Relaxed structures from a DFT study of Sc on Rh's site in Rh (Fm-3m)

They can include metastable forms and reference structures, such as a clean host or a free molecule. Learned potentials proposed many of the starting structures, and made any amorphous part.

A periodic cell (Rh107Sc), relaxed in PBEsol:
108
Lattice="0 0 11.3391 11.3391 0 0 0 11.3391 0" pbc="T T T"
Rh 1.888 0.003 1.884
Rh 5.651 0.003 1.902
Rh 9.463 0.003 1.902
Rh -0.001 1.895 1.888
Rh 3.776 1.895 1.888
Rh 7.557 1.909 1.902
Rh 1.888 3.783 1.891
Rh 5.665 3.784 1.888
Rh 9.449 3.784 1.888
Rh 3.777 5.673 1.891
Rh 7.557 5.673 1.884
Rh 11.337 5.673 1.891
Rh 1.888 7.562 1.891
Rh 5.665 7.561 1.888
Rh 9.449 7.561 1.888
Rh 7.557 9.436 1.902
Rh -0.001 9.45 1.888
Rh 3.776 9.45 1.888
Rh 0.017 0.003 3.795
Rh 3.758 0.003 3.796
Rh 7.557 0.003 3.765
Rh 1.888 1.898 3.776
Rh 5.665 1.895 3.777
Rh 9.449 1.895 3.777
Rh 3.778 3.783 3.776
Rh 7.557 3.802 3.795
Rh 11.337 3.783 3.776
Rh 1.888 5.673 3.778
Rh 5.663 5.673 3.776
Rh 9.452 5.673 3.776
Rh 7.557 7.543 3.795
Rh 3.778 7.563 3.776
Rh 11.337 7.563 3.776
Rh 1.888 9.448 3.776
Rh 5.665 9.45 3.777
Rh 9.449 9.45 3.777
Rh 1.887 0.003 5.666
Rh 5.669 0.003 5.666
Rh 9.445 0.003 5.666
Rh 3.777 1.898 5.666
Rh 7.557 1.891 5.666
Rh 11.337 1.898 5.666
Rh 1.888 3.785 5.666
Rh 5.663 3.783 5.666
Rh 9.452 3.783 5.666
Rh -0.001 5.673 5.666
Rh 3.776 5.673 5.666
Rh 7.557 5.673 5.666
Rh 1.888 7.561 5.666
Rh 5.663 7.562 5.666
Rh 9.451 7.562 5.666
Rh 3.777 9.448 5.666
Rh 11.337 9.448 5.666
Rh 7.557 9.454 5.666
Rh 0.017 0.003 7.536
Rh 3.758 0.003 7.536
Rh 7.557 3.803 7.536
Rh 7.557 7.543 7.536
Rh 7.557 0.003 7.566
Rh 1.888 1.898 7.555
Rh 5.665 1.895 7.554
Rh 9.449 1.895 7.554
Rh 3.778 3.783 7.556
Rh 11.337 3.783 7.556
Rh 1.888 5.673 7.554
Rh 5.663 5.673 7.555
Rh 9.451 5.673 7.555
Rh 3.778 7.563 7.556
Rh 11.337 7.563 7.556
Rh 1.888 9.448 7.555
Rh 5.665 9.45 7.554
Rh 9.449 9.45 7.554
Rh 1.888 0.003 9.447
Rh 5.651 0.003 9.429
Rh 9.463 0.003 9.429
Rh -0.001 1.895 9.443
Rh 3.776 1.895 9.443
Rh 7.557 1.909 9.429
Rh 1.888 3.783 9.441
Rh 5.665 3.784 9.443
Rh 9.449 3.784 9.443
Rh 3.777 5.673 9.441
Rh 7.557 5.673 9.448
Rh 11.337 5.673 9.441
Rh 1.888 7.562 9.441
Rh 5.665 7.561 9.443
Rh 9.449 7.561 9.443
Rh 7.557 9.437 9.429
Rh -0.001 9.45 9.443
Rh 3.776 9.45 9.443
Rh 3.788 0.003 11.335
Sc 7.557 0.004 11.336
Rh 11.326 0.003 11.335
Rh 1.888 1.891 11.335
Rh 5.651 1.909 11.335
Rh 9.463 1.909 11.336
Rh 0.017 3.802 11.335
Rh 3.758 3.802 11.335
Rh 7.557 3.772 11.335
Rh 1.888 5.673 11.335
Rh 5.669 5.673 11.335
Rh 9.445 5.673 11.335
Rh 0.017 7.543 11.335
Rh 3.758 7.543 11.335
Rh 7.557 7.573 11.335
Rh 5.651 9.437 11.335
Rh 9.463 9.436 11.335
Rh 1.888 9.454 11.335
